Relaxed structures: Pnma Sb2S3(100) on R-3m CaCN2(01-12)

1 cell of Sb2S3(100) on 2 of CaCN2(01-12), with [010] along [2-1-10]; the film is strained by −4.1% and −4.5% in the plane and +4.5% along its normal. The learned potential PET-MAD placed the film on the substrate, for up to three pairs of terminations. DFT then relaxed up to 6 Å on each side of the interface, with the rest of the substrate held and the rest of the film rigid, and the same atoms of each slab alone.

The interface (14 C, 14 Ca, 28 N, 24 S and 16 Sb atoms), relaxed in r2SCAN+rVV10:
96
Lattice="3.6669 0 0 0 10.7578 0 0 0 57.6" pbc="T T F"
N 1.835 1.681 7.064
N 1.835 7.06 7.064
C 1.836 0.521 7.428
C 1.836 5.9 7.428
Ca 0.003 3.148 7.506
Ca 0.003 8.527 7.506
N 1.837 4.724 7.819
N 1.837 10.103 7.819
N 0 2.965 9.906
N 0 8.344 9.906
Ca 1.835 4.524 10.326
Ca 1.835 9.903 10.326
C 0 1.831 10.367
C 0 7.21 10.367
N 0.001 0.696 10.828
N 0.001 6.075 10.828
N 1.833 4.2 12.786
N 1.833 9.578 12.786
Ca 0 0.379 13.27
C 1.833 3.069 13.27
Ca 0 5.758 13.27
C 1.833 8.448 13.27
N 1.833 1.938 13.754
N 1.833 7.317 13.754
N 0 0.071 15.705
N 0 5.449 15.705
Ca 1.833 1.629 16.189
C 0 4.319 16.189
Ca 1.833 7.008 16.189
C 0 9.697 16.189
N 0 3.188 16.674
N 0 8.567 16.674
N 1.833 1.321 18.625
N 1.833 6.699 18.625
C 1.833 0.19 19.109
Ca 0 2.879 19.109
C 1.833 5.568 19.109
Ca 0 8.258 19.109
N 1.833 4.438 19.593
N 1.833 9.817 19.593
N 0 2.569 21.523
N 0.001 7.962 21.564
C 0.001 1.445 22.007
Ca 1.833 4.135 22.001
C 0.001 6.81 21.992
Ca 1.835 9.502 22.048
N 0 5.662 22.419
N 0.002 0.318 22.497
N 1.834 3.858 24.421
N 1.836 9.368 24.557
C 1.834 8.148 24.785
Ca 0.002 0.126 24.875
C 1.835 2.738 24.915
Ca 0 5.463 24.858
N 1.833 6.953 24.989
N 1.836 1.62 25.43
S 0.007 3.952 27.515
Sb 1.841 2.272 28.226
S 1.842 6.813 28.365
S 0.008 0.431 29.593
Sb 0.009 5.654 29.621
S 1.842 3.258 30.536
Sb 1.842 9.154 30.487
S 0.008 7.714 31.568
Sb 0.008 1.595 31.791
S 1.842 10.543 32.554
S 0.011 5.089 33.583
Sb 1.848 6.824 34.274
S 1.841 2.359 34.523
S 0.013 8.575 35.524
Sb 0.008 3.655 35.703
Sb 1.845 10.739 36.365
S 1.839 5.799 36.547
S 0.013 1.252 37.563
Sb 0.007 7.568 37.809
S 1.839 9.3 38.492
S 0.016 3.913 39.565
Sb 1.848 2.18 40.259
S 1.847 6.646 40.502
S 0.013 0.426 41.522
Sb 0.013 5.354 41.681
Sb 1.847 9.018 42.37
S 1.848 3.2 42.534
S 0.013 7.735 43.55
Sb 0.013 1.441 43.796
S 1.847 10.462 44.486
S 0.017 5.093 45.515
Sb 1.852 6.88 46.256
S 1.846 2.281 46.544
S 0.021 8.569 47.522
Sb 0.015 3.701 47.612
S 1.85 5.776 48.471
Sb 1.853 0.181 48.581
S 0.019 1.387 49.781
Sb 0.016 7.583 49.78
S 1.85 9.225 50.58

The strained slab of Pnma Sb2S3(100) alone (24 S and 16 Sb atoms), relaxed in r2SCAN+rVV10:
40
Lattice="3.6669 0 0 0 10.7578 0 0 0 38.4" pbc="T T F"
S 0.012 3.885 7.636
S 1.845 6.823 8.43
Sb 1.845 2.239 8.455
Sb 0.012 5.592 9.605
S 0.012 0.457 9.768
Sb 1.845 9.091 10.643
S 1.846 3.245 10.689
S 0.012 7.69 11.707
Sb 0.012 1.55 11.984
S 1.846 10.513 12.717
S 0.016 5.112 13.749
Sb 1.852 6.847 14.441
S 1.846 2.381 14.689
S 0.017 8.597 15.691
Sb 0.012 3.677 15.869
Sb 1.85 0.004 16.532
S 1.843 5.822 16.714
S 0.017 1.274 17.73
Sb 0.012 7.59 17.975
S 1.843 9.323 18.659
S 0.02 3.935 19.732
Sb 1.852 2.202 20.426
S 1.851 6.668 20.668
S 0.017 0.449 21.688
Sb 0.017 5.377 21.847
Sb 1.851 9.04 22.536
S 1.852 3.222 22.7
S 0.017 7.757 23.716
Sb 0.018 1.463 23.963
S 1.852 10.485 24.653
S 0.021 5.115 25.681
Sb 1.856 6.903 26.423
S 1.851 2.304 26.71
S 0.025 8.592 27.688
Sb 0.019 3.723 27.779
S 1.854 5.799 28.638
Sb 1.857 0.204 28.747
S 0.023 1.41 29.948
Sb 0.02 7.606 29.946
S 1.855 9.248 30.747
